Relaxed point defects in YAl3N4 (Cm)

Each is one defect in a periodic cell, named by the atoms that it adds and removes. Nearby atoms may have rearranged, and its site needn't be the most stable one. Unless it was free, the lattice is the bulk crystal's, which may come from another functional.

Mn in place of one Al atom (Al26MnN36Y9, charge +4), loosely relaxed in r2SCAN:
72
Lattice="0 -9.8108 0 9.134 0 5.03 -8.633 -4.9054 5.0634" pbc="T T T"
N 0.167 -8.226 1.253
N 0.175 -4.904 1.317
N 0.165 -1.587 1.252
N 2.824 -9.813 1.573
Al 1.817 -8.169 2.091
Al 1.849 -4.905 2.086
Al 1.815 -1.643 2.09
Al -1.308 -8.227 2.369
Al -1.328 -4.905 2.364
Al -1.307 -1.586 2.371
Al 4.453 -9.809 2.569
N -1.312 -6.564 3.326
N -1.309 -3.248 3.327
N -1.189 -9.812 3.388
N 4.681 -8.176 3.467
N 4.656 -4.907 3.483
N 4.681 -1.632 3.464
N 1.209 -4.907 3.932
N -4.686 -13.059 3.981
N -4.557 -9.814 3.977
N 1.219 -8.144 3.956
N -4.683 -6.57 3.985
N 1.219 -1.666 3.957
Al 0.311 -6.518 4.266
Al 0.313 -3.295 4.273
Al 0.374 -9.811 4.449
Al 6.263 -8.083 4.46
Al 6.291 -4.908 4.463
Al 6.263 -1.73 4.459
Al -5.46 -11.339 4.628
Al -5.459 -8.289 4.632
Al -5.439 -4.908 4.745
Y -2.706 -13.047 5.027
Y -2.644 -9.809 5.012
Y -2.7 -6.566 5.034
Y 3.147 -11.481 5.084
Y 3.145 -8.147 5.084
Y 3.121 -4.913 5.099
N -0.408 -6.336 6.349
N -0.404 -3.466 6.337
N -2.65 -11.432 6.386
N 3.377 -9.816 6.374
N -2.653 -8.186 6.387
N 6.097 -8.223 6.42
N 3.557 -6.535 6.387
N 6.123 -4.907 6.446
N 3.554 -3.287 6.38
N 6.097 -1.593 6.42
N 0.07 -9.808 6.536
N -2.707 -4.898 6.451
N -5.827 -11.441 6.569
N -5.827 -8.182 6.573
Al 5.279 -6.549 7.044
Mn -1.069 -4.9 7.017
Al 5.274 -3.267 7.044
Al 5.088 -9.814 7.098
Al -0.987 -11.379 7.164
Al -0.991 -8.242 7.166
Al -4.103 -11.428 7.536
Al 1.94 -9.814 7.527
Al -4.105 -8.195 7.54
Al 2.737 -6.558 7.971
Al 2.731 -3.261 7.964
N 2.117 -11.423 8.538
N 2.121 -8.209 8.541
N 2.203 -4.909 8.628
N -1.461 -4.907 8.727
N -1.438 -11.44 8.991
N -1.438 -8.185 8.993
Y 0.483 -4.906 9.943
Y 0.528 -11.444 10.056
Y 0.528 -8.178 10.053

Mn in place of one Al atom (Al26MnN36Y9, charge +2, atomic moments summing to 1.9 μB), loosely relaxed in r2SCAN:
72
Lattice="0 -9.8108 0 9.134 0 5.03 -8.633 -4.9054 5.0634" pbc="T T T"
Y 0.096 -9.814 0.092
N 0.01 -8.096 1.325
N 0.007 -1.718 1.325
N 0.129 -4.907 1.415
Al 1.758 -8.19 2.022
Al 1.756 -1.622 2.021
Al 1.835 -4.907 2.136
Al -1.38 -8.154 2.506
Al -1.365 -4.906 2.501
Al -1.381 -1.659 2.508
N -1.214 -9.812 3.435
N 4.707 -4.908 3.442
N 4.928 -8.205 3.463
N -1.293 -6.539 3.531
N -1.295 -3.275 3.533
N 4.931 -1.611 3.464
N 1.278 -8.18 3.908
N 1.276 -1.63 3.906
N -4.621 -9.81 3.964
N 7.133 -9.812 3.981
N -4.683 -6.512 3.954
N 1.256 -4.905 3.987
N -4.688 -3.298 3.952
Al 0.398 -9.811 4.447
Al -5.658 -4.906 4.409
Al -5.518 -11.441 4.468
Al -5.515 -8.179 4.468
Al 0.379 -6.561 4.464
Al 6.324 -4.907 4.49
Al 0.379 -3.251 4.465
Al 6.445 -8.032 4.686
Al 6.447 -1.781 4.688
Y 3.232 -8.187 4.944
Y 3.23 -1.624 4.941
Y -2.682 -9.81 5.04
Y -8.585 -11.384 5.052
Y -8.582 -8.239 5.052
Y -2.799 -6.48 5.116
Y 3.181 -4.906 5.067
Y -2.806 -3.333 5.114
N -6.267 -4.905 6.227
N 3.35 -9.813 6.304
N 3.382 -6.598 6.333
N 3.382 -3.213 6.331
N -2.565 -11.476 6.382
N -2.564 -8.149 6.384
N -5.814 -11.463 6.546
N 0.094 -9.811 6.494
N -5.816 -8.161 6.547
N 0.173 -6.611 6.486
N 6.015 -4.905 6.507
N 0.173 -3.202 6.486
N 6.011 -8.166 6.56
N -2.229 -4.904 6.561
N 6.01 -1.646 6.561
Al -0.844 -11.436 7.125
Al 5.028 -9.81 7.132
Al -0.844 -8.187 7.127
Al 5.049 -6.531 7.14
Al 5.048 -3.279 7.139
Al -0.4 -4.907 7.157
Al 1.911 -13.001 7.443
Al 1.885 -9.811 7.45
Al 1.911 -6.619 7.443
Al -4.046 -11.409 7.471
Al -4.046 -8.217 7.471
Mn -3.091 -4.908 8.016
N 1.823 -4.905 8.298
N 2.03 -11.42 8.463
N 2.033 -8.201 8.462
N -1.387 -11.407 9.021
N -1.386 -8.217 9.023

Mn in place of one Al atom (Al26MnN36Y9, atomic moments summing to 3.7 μB), loosely relaxed in r2SCAN:
72
Lattice="0 -9.8108 0 9.134 0 5.03 -8.633 -4.9054 5.0634" pbc="T T T"
N 0.162 -8.151 1.309
N 0.146 -4.907 1.339
N 0.162 -1.662 1.309
Al 1.862 -8.153 2.054
Al 1.852 -4.905 2.079
Al 1.861 -1.659 2.053
Al -1.316 -8.137 2.414
Al -1.34 -4.905 2.442
Al -1.316 -1.672 2.413
N -1.169 -9.811 3.338
N 4.704 -8.172 3.428
N -1.22 -6.532 3.439
N 4.711 -4.906 3.43
N -1.221 -3.277 3.438
N 4.704 -1.638 3.429
N 1.288 -8.091 3.917
N 1.29 -1.721 3.917
N -4.586 -9.81 3.971
N -4.623 -6.534 3.966
N 1.288 -4.905 3.952
N -4.626 -3.276 3.968
N 7.193 -3.261 3.962
Mn 0.428 -9.812 4.417
Al -5.494 -11.442 4.481
Al -5.494 -8.178 4.482
Al 6.316 -8.176 4.464
Al 0.389 -6.511 4.474
Al -5.517 -4.906 4.479
Al 6.316 -4.906 4.463
Al 0.389 -3.301 4.473
Al 6.316 -1.633 4.464
Y -2.635 -9.811 5.026
Y 3.201 -8.164 5.035
Y 3.215 -4.909 5.036
Y 3.201 -1.648 5.036
Y -2.707 -13.083 5.061
Y -2.706 -6.542 5.06
N -2.557 -11.431 6.39
N 3.36 -9.812 6.376
N -2.558 -8.193 6.392
N 3.369 -6.542 6.382
N -2.564 -4.906 6.405
N 3.366 -3.273 6.384
N -5.798 -11.435 6.512
N -5.798 -8.187 6.511
N 6.035 -8.175 6.505
N 0.106 -6.54 6.521
N -5.819 -4.905 6.522
N 6.028 -4.904 6.499
N 0.105 -3.273 6.521
N 6.034 -1.636 6.506
N 0.108 -9.809 6.659
Al 5.065 -9.81 7.118
Al 5.07 -6.54 7.128
Al -0.86 -4.906 7.149
Al 5.068 -3.272 7.129
Al -0.858 -11.44 7.159
Al -0.859 -8.18 7.161
Al -4.039 -11.436 7.501
Al 1.886 -9.811 7.51
Al -4.04 -8.185 7.503
Al 1.893 -6.542 7.498
Al -4.05 -4.905 7.51
Al 1.889 -3.271 7.5
N 2.039 -11.45 8.484
N 2.039 -8.173 8.484
N 2.007 -4.907 8.481
N -1.44 -11.453 9.022
N -1.43 -4.904 9.016
Y 0.512 -11.431 10.058
Y 0.513 -8.193 10.061
Y 0.504 -4.906 10.089

Mn in place of one Al atom (Al26MnN36Y9, charge -2, atomic moments summing to 3.7 μB), loosely relaxed in r2SCAN:
72
Lattice="0 -9.8108 0 9.134 0 5.03 -8.633 -4.9054 5.0634" pbc="T T T"
Y -0.044 -9.811 0.072
N 0.147 -8.123 1.341
N 0.116 -4.906 1.303
N 0.147 -1.687 1.341
Al 1.851 -8.138 2.105
Al 1.824 -4.904 2.055
Al 1.849 -1.668 2.106
Al -1.436 -8.106 2.314
Al -1.436 -1.703 2.313
Al -1.359 -4.905 2.432
N -1.831 -9.81 2.875
N 4.683 -8.17 3.384
N -1.253 -6.545 3.417
N 4.706 -4.907 3.422
N -1.254 -3.265 3.416
N 4.682 -1.641 3.383
N 1.38 -8.019 3.925
N 1.217 -4.903 3.91
N 1.374 -1.785 3.927
N -4.636 -6.522 3.953
N -4.636 -3.289 3.953
N -4.528 -9.809 4.101
Al 6.283 -8.15 4.427
Al 0.388 -6.543 4.435
Al 0.386 -3.266 4.435
Al 6.283 -1.663 4.426
Al -5.463 -11.424 4.499
Al -5.464 -8.198 4.5
Al -5.547 -4.906 4.489
Al 6.306 -4.906 4.459
Mn 0.722 -9.806 4.77
Y -2.721 -13.078 5.046
Y -2.45 -9.812 4.98
Y -2.72 -6.548 5.047
Y 3.137 -4.91 4.972
Y 3.264 -11.387 5.109
Y 3.265 -8.239 5.111
N -2.55 -11.432 6.377
N -2.55 -8.194 6.379
N 5.963 -8.025 6.357
N 3.307 -6.497 6.37
N -2.577 -4.907 6.389
N 3.304 -3.319 6.368
N 5.962 -1.789 6.355
N -5.812 -11.43 6.507
N 3.575 -9.815 6.549
N -5.812 -8.19 6.508
N 0.087 -6.538 6.533
N -5.843 -4.905 6.509
N 6.009 -4.905 6.488
N 0.086 -3.275 6.533
N 0.123 -9.812 6.792
Al 5.018 -6.502 7.085
Al 5.016 -3.309 7.084
Al -0.86 -11.441 7.172
Al 5.351 -9.811 7.225
Al -0.859 -8.182 7.171
Al -0.877 -4.907 7.152
Al -4.052 -11.428 7.472
Al 1.99 -9.812 7.53
Al -4.053 -8.195 7.473
Al 1.867 -6.53 7.505
Al -4.082 -4.905 7.485
Al 1.866 -3.283 7.506
N 2.07 -11.464 8.497
N 2.069 -8.161 8.497
N 1.952 -4.907 8.525
N -1.44 -11.448 9.011
N -1.439 -8.175 9.01
N -1.45 -4.906 9.014
Y 0.519 -11.442 10.037
Y 0.518 -8.178 10.039

Mn in place of one Al atom (Al26MnN36Y9, charge -4, atomic moments summing to 2.7 μB), loosely relaxed in r2SCAN:
72
Lattice="0 -9.8108 0 9.134 0 5.03 -8.633 -4.9054 5.0634" pbc="T T T"
Y -0.032 -9.811 0.05
N 0.125 -4.905 1.237
N 0.164 -8.123 1.315
N 0.166 -1.689 1.312
Al 1.867 -8.133 2.094
Al 1.798 -4.903 2.053
Al 1.867 -1.673 2.094
Al -3.74 -9.812 2.215
Al -1.421 -8.104 2.305
Al -1.421 -1.709 2.301
Al -1.361 -4.904 2.364
N -1.84 -9.813 2.812
N -1.252 -6.508 3.323
N -1.254 -3.301 3.323
N 4.667 -8.189 3.406
N 4.668 -1.623 3.407
N 4.641 -4.907 3.475
N 1.442 -8.01 3.891
N 1.158 -4.899 3.902
N 1.437 -1.788 3.892
N 7.168 -9.81 3.973
N -4.57 -6.528 3.973
N 7.167 -6.542 3.954
N -4.569 -3.283 3.972
N 7.166 -3.27 3.952
N -4.462 -9.812 4.118
Al 6.268 -8.141 4.441
Al 0.353 -6.618 4.392
Al 0.352 -3.185 4.394
Al 6.269 -1.67 4.441
Al -5.405 -11.408 4.511
Al -5.405 -8.215 4.512
Al -5.473 -4.905 4.513
Al 6.274 -4.906 4.459
Mn 0.608 -9.812 4.868
Y -2.324 -9.809 5.003
Y 3.062 -4.909 4.995
Y -2.621 -13.025 5.055
Y 3.26 -11.385 5.141
Y 3.259 -8.244 5.142
Y -2.621 -6.598 5.053
N 5.975 -8.005 6.353
N 3.318 -6.495 6.394
N -2.556 -4.906 6.374
N 3.318 -3.323 6.392
N 5.977 -1.809 6.352
N -5.824 -11.422 6.508
N -2.628 -11.415 6.454
N -5.823 -8.198 6.508
N -2.628 -8.206 6.453
N -5.818 -4.905 6.502
N 6 -4.907 6.467
N 3.647 -9.816 6.585
N 0.102 -6.517 6.61
N 0.101 -3.294 6.611
N 0.113 -9.81 6.951
Al -0.888 -11.435 7.142
Al -0.889 -8.186 7.142
Al 5.041 -6.501 7.091
Al 5.042 -3.313 7.091
Al -0.873 -4.906 7.184
Al -4.104 -11.428 7.509
Al 2.013 -9.813 7.513
Al -4.104 -8.196 7.509
Al 1.888 -6.53 7.539
Al -4.061 -4.907 7.48
Al 1.889 -3.286 7.537
N 2.13 -11.467 8.506
N 2.131 -8.16 8.507
N 2.021 -4.907 8.56
Y 0.52 -11.446 9.98
Y 0.52 -8.175 9.978

Mn in place of one Al atom (Al26MnN36Y9, charge -3, atomic moments summing to 3.2 μB), loosely relaxed in r2SCAN:
72
Lattice="0 -9.8108 0 9.134 0 5.03 -8.633 -4.9054 5.0634" pbc="T T T"
Y -0.036 -9.805 0.057
N 0.162 -8.12 1.334
N 0.112 -4.877 1.269
N 0.144 -1.684 1.323
Al 1.879 -8.122 2.088
Al 1.804 -4.894 2.053
Al 1.832 -1.658 2.122
Al -1.426 -8.102 2.315
Al -1.442 -1.71 2.294
Al -1.369 -4.877 2.397
N -1.84 -9.82 2.833
N -1.26 -6.494 3.335
N 4.689 -8.184 3.373
N 4.668 -4.929 3.448
N -1.262 -3.252 3.409
N 4.653 -1.638 3.415
N 1.468 -7.958 3.879
N 1.169 -4.885 3.902
N -4.626 -3.288 3.947
N 1.344 -1.729 3.938
N -4.587 -6.526 3.976
N 7.173 -0.007 3.961
N -4.485 -9.807 4.109
Al 6.279 -8.15 4.429
Al 0.356 -6.596 4.394
Al 0.38 -3.232 4.419
Al 6.267 -1.676 4.431
Al -5.441 -11.409 4.494
Al -5.428 -8.204 4.517
Al -5.517 -4.917 4.501
Al 6.286 -4.905 4.456
Mn 0.65 -9.652 4.833
Y -2.373 -9.782 4.986
Y -2.638 -6.623 5.047
Y 3.089 -4.94 4.978
Y -2.711 -3.292 5.049
Y 3.223 -11.389 5.121
Y 3.287 -8.247 5.127
N 5.964 -8.02 6.348
N -2.554 -11.442 6.374
N -2.634 -8.226 6.444
N 3.317 -6.509 6.397
N -2.571 -4.953 6.384
N 3.294 -3.335 6.363
N 5.965 -1.81 6.352
N -5.812 -11.415 6.484
N -5.835 -8.182 6.524
N -5.834 -4.903 6.504
N 6 -4.897 6.472
N 3.607 -9.839 6.565
N 0.09 -6.526 6.579
N 0.085 -3.285 6.558
N 0.117 -9.846 6.849
Al -0.883 -8.203 7.116
Al 5.038 -6.503 7.097
Al 5.01 -3.317 7.072
Al -0.873 -11.454 7.173
Al 5.372 -9.811 7.234
Al -0.878 -4.918 7.167
Al -4.061 -11.433 7.468
Al 1.998 -9.813 7.516
Al -4.107 -8.201 7.506
Al 1.869 -6.543 7.521
Al -4.077 -4.925 7.486
Al 1.874 -3.292 7.522
N 2.091 -11.469 8.499
N 2.112 -8.171 8.504
N 1.983 -4.917 8.54
N -1.452 -11.45 9.006
N -1.461 -8.18 8.997
Y 0.52 -11.429 10.023
Y 0.512 -8.163 9.99

Mn in place of one Al atom (Al26MnN36Y9, charge -1, atomic moments summing to 4.5 μB), loosely relaxed in r2SCAN:
72
Lattice="0 -9.8108 0 9.134 0 5.03 -8.633 -4.9054 5.0634" pbc="T T T"
Y 0.013 -0.001 0.009
N 0.159 -8.154 1.322
N 0.151 -4.907 1.327
N 0.157 -1.658 1.322
Al 1.87 -8.141 2.067
Al 1.858 -4.905 2.066
Al 1.868 -1.668 2.066
Al -1.344 -8.166 2.415
Al -1.331 -4.905 2.441
Al -1.345 -1.643 2.415
N -1.324 -9.81 3.309
N 4.708 -8.179 3.419
N -1.219 -6.539 3.423
N 4.709 -4.905 3.429
N -1.219 -3.271 3.423
N 4.708 -1.631 3.418
N 1.376 -8.023 3.89
N 1.275 -4.904 3.929
N 1.373 -1.783 3.891
N -4.599 -9.81 3.978
N 7.182 -6.553 3.974
N -4.615 -6.535 3.964
N -4.616 -3.276 3.964
N 7.182 -3.257 3.975
Al 0.41 -6.525 4.439
Al 0.409 -3.285 4.439
Al -5.493 -11.443 4.483
Mn 0.439 -9.808 4.476
Al -5.493 -8.179 4.483
Al 6.309 -8.181 4.465
Al -5.511 -4.906 4.478
Al 6.312 -4.906 4.47
Al 6.308 -1.63 4.463
Y 3.216 -11.442 5.046
Y -2.654 -9.811 5.037
Y 3.216 -8.184 5.046
Y 3.186 -4.909 5.018
Y -2.69 -6.547 5.051
Y -2.691 -3.267 5.05
N -2.554 -11.446 6.4
N 3.367 -9.814 6.419
N -2.553 -8.178 6.401
N 3.362 -6.53 6.38
N -2.558 -4.907 6.395
N 3.36 -3.286 6.379
N -5.788 -11.43 6.494
N -5.789 -8.191 6.495
N 6.011 -8.159 6.476
N 0.106 -6.542 6.522
N -5.812 -4.905 6.506
N 6.031 -4.905 6.499
N 0.105 -3.27 6.523
N 6.01 -1.652 6.474
N 0.092 -9.811 6.75
Al 5.087 -9.811 7.135
Al 5.064 -6.535 7.119
Al -0.856 -4.906 7.146
Al 5.062 -3.276 7.118
Al -0.864 -11.438 7.177
Al -0.862 -8.184 7.179
Al -4.04 -11.444 7.5
Al 1.884 -9.812 7.529
Al -4.04 -8.178 7.5
Al 1.888 -6.541 7.495
Al -4.049 -4.905 7.498
Al 1.888 -3.273 7.496
N 2.039 -11.464 8.496
N 2.039 -8.16 8.496
N 2.008 -4.907 8.483
N -1.42 -4.905 9.017
Y 0.506 -11.44 10.065
Y 0.507 -8.183 10.066

Mn in place of one Al atom (Al26MnN36Y9, charge +1, atomic moments summing to 2.9 μB), loosely relaxed in r2SCAN:
72
Lattice="0 -9.8108 0 9.134 0 5.03 -8.633 -4.9054 5.0634" pbc="T T T"
Y -0.023 -9.812 0.014
N 0.155 -8.179 1.345
N 0.147 -4.907 1.342
N 0.154 -1.637 1.344
Al 1.863 -8.172 2.08
Al 1.86 -4.905 2.068
Al 1.862 -1.641 2.08
Al -1.344 -4.907 2.434
Al 4.556 -9.809 2.517
Al -1.334 -8.178 2.452
Al -1.333 -1.638 2.453
N -1.212 -9.813 3.43
N 4.694 -8.158 3.434
N -1.227 -6.542 3.441
N 4.724 -4.904 3.407
N -1.23 -3.277 3.444
N 4.693 -1.649 3.434
N 1.287 -8.176 3.944
N 1.301 -4.907 3.932
N 1.284 -1.639 3.943
N -4.632 -9.811 3.957
N 7.151 -9.81 3.956
N -4.611 -6.531 3.979
N -4.613 -3.28 3.978
Al 0.413 -6.535 4.422
Al 6.329 -4.906 4.448
Al 0.41 -3.282 4.422
Al -5.51 -11.448 4.475
Al 0.401 -9.813 4.45
Al -5.509 -8.174 4.476
Al 6.293 -8.142 4.473
Al -5.522 -4.907 4.489
Al 6.293 -1.669 4.473
Y -2.706 -9.808 5.036
Y 3.23 -4.909 5.028
Y -8.62 -11.448 5.06
Y -8.619 -8.178 5.059
Y 3.201 -8.169 5.056
Y -2.686 -6.513 5.073
Y -2.691 -3.294 5.075
Y 3.197 -1.649 5.056
N -2.563 -11.462 6.377
N 3.365 -9.815 6.378
N -2.563 -8.154 6.377
N 3.377 -6.529 6.394
N 3.377 -3.29 6.393
N -5.814 -11.445 6.507
N 0.111 -9.811 6.505
N -5.813 -8.177 6.508
N 6.035 -8.174 6.494
N 0.135 -6.538 6.47
N -5.777 -4.906 6.529
N -2.478 -4.905 6.55
N 6.038 -4.906 6.488
N 0.135 -3.277 6.472
N 6.036 -1.639 6.495
Al -0.868 -11.432 7.14
Al 5.069 -9.813 7.12
Al -0.868 -8.189 7.14
Al 5.082 -6.535 7.131
Al 5.081 -3.278 7.131
Mn -0.81 -4.907 7.185
Al -4.055 -11.44 7.491
Al 1.89 -9.812 7.494
Al -4.055 -8.179 7.491
Al 1.912 -6.534 7.506
Al 1.912 -3.28 7.508
N 2.008 -11.453 8.471
N 2.009 -8.172 8.471
N 1.985 -4.907 8.501
N -1.42 -11.45 9
N -1.42 -8.171 8.999

Mn in place of one Al atom (Al26MnN36Y9, charge +3, atomic moments summing to 1 μB), loosely relaxed in r2SCAN:
72
Lattice="0 -9.8108 0 9.134 0 5.03 -8.633 -4.9054 5.0634" pbc="T T T"
N 0.171 -8.215 1.255
N 0.167 -4.903 1.296
N 0.169 -1.593 1.255
N 2.837 -9.811 1.574
Al 1.825 -8.167 2.089
Al 1.835 -4.901 2.083
Al 1.822 -1.641 2.09
Al -1.305 -8.222 2.369
Al -1.322 -4.902 2.364
Al -1.306 -1.587 2.371
Al 4.492 -9.805 2.573
N -1.308 -6.559 3.326
N -1.306 -3.248 3.328
N -1.186 -9.81 3.386
N 4.658 -8.159 3.469
N 4.643 -4.904 3.49
N 4.657 -1.641 3.468
N 1.206 -4.902 3.923
N -4.683 -13.055 3.983
N -4.559 -9.81 3.977
N 1.223 -8.139 3.953
N -4.682 -6.567 3.984
N 1.219 -1.663 3.955
Al 0.309 -6.515 4.293
Al 0.308 -3.29 4.304
Al 0.378 -9.807 4.445
Al 6.271 -8.126 4.426
Al 6.288 -4.906 4.446
Al 6.271 -1.679 4.425
Al -5.458 -11.337 4.631
Al -5.457 -8.283 4.634
Al -5.434 -4.906 4.748
Y -2.702 -13.049 5.041
Y -2.644 -9.806 5.01
Y -2.699 -6.557 5.043
Y 3.148 -11.473 5.08
Y 3.149 -8.15 5.081
Y 3.115 -4.909 5.097
N -0.374 -6.382 6.324
N -0.373 -3.423 6.317
N -2.674 -11.425 6.38
N 3.377 -9.813 6.378
N -2.675 -8.185 6.382
N 6.098 -8.221 6.422
N 3.56 -6.53 6.382
N 6.13 -4.904 6.439
N 3.561 -3.285 6.379
N 6.099 -1.589 6.421
N 0.066 -9.806 6.525
N -2.686 -4.899 6.454
N -5.835 -11.43 6.565
N -5.832 -8.185 6.568
Al 5.285 -6.547 7.033
Mn -1.006 -4.904 6.995
Al 5.285 -3.263 7.033
Al -0.996 -11.397 7.14
Al 5.092 -9.811 7.094
Al -1 -8.222 7.148
Al -4.112 -11.424 7.542
Al 1.936 -9.811 7.528
Al -4.112 -8.192 7.548
Al 2.743 -6.552 7.967
Al 2.743 -3.26 7.965
N 2.12 -11.422 8.537
N 2.123 -8.202 8.54
N 2.215 -4.906 8.626
N -1.459 -4.901 8.786
N -1.446 -11.445 8.974
N -1.449 -8.173 8.979
Y 0.488 -4.904 9.942
Y 0.512 -11.448 10.043
Y 0.512 -8.168 10.042
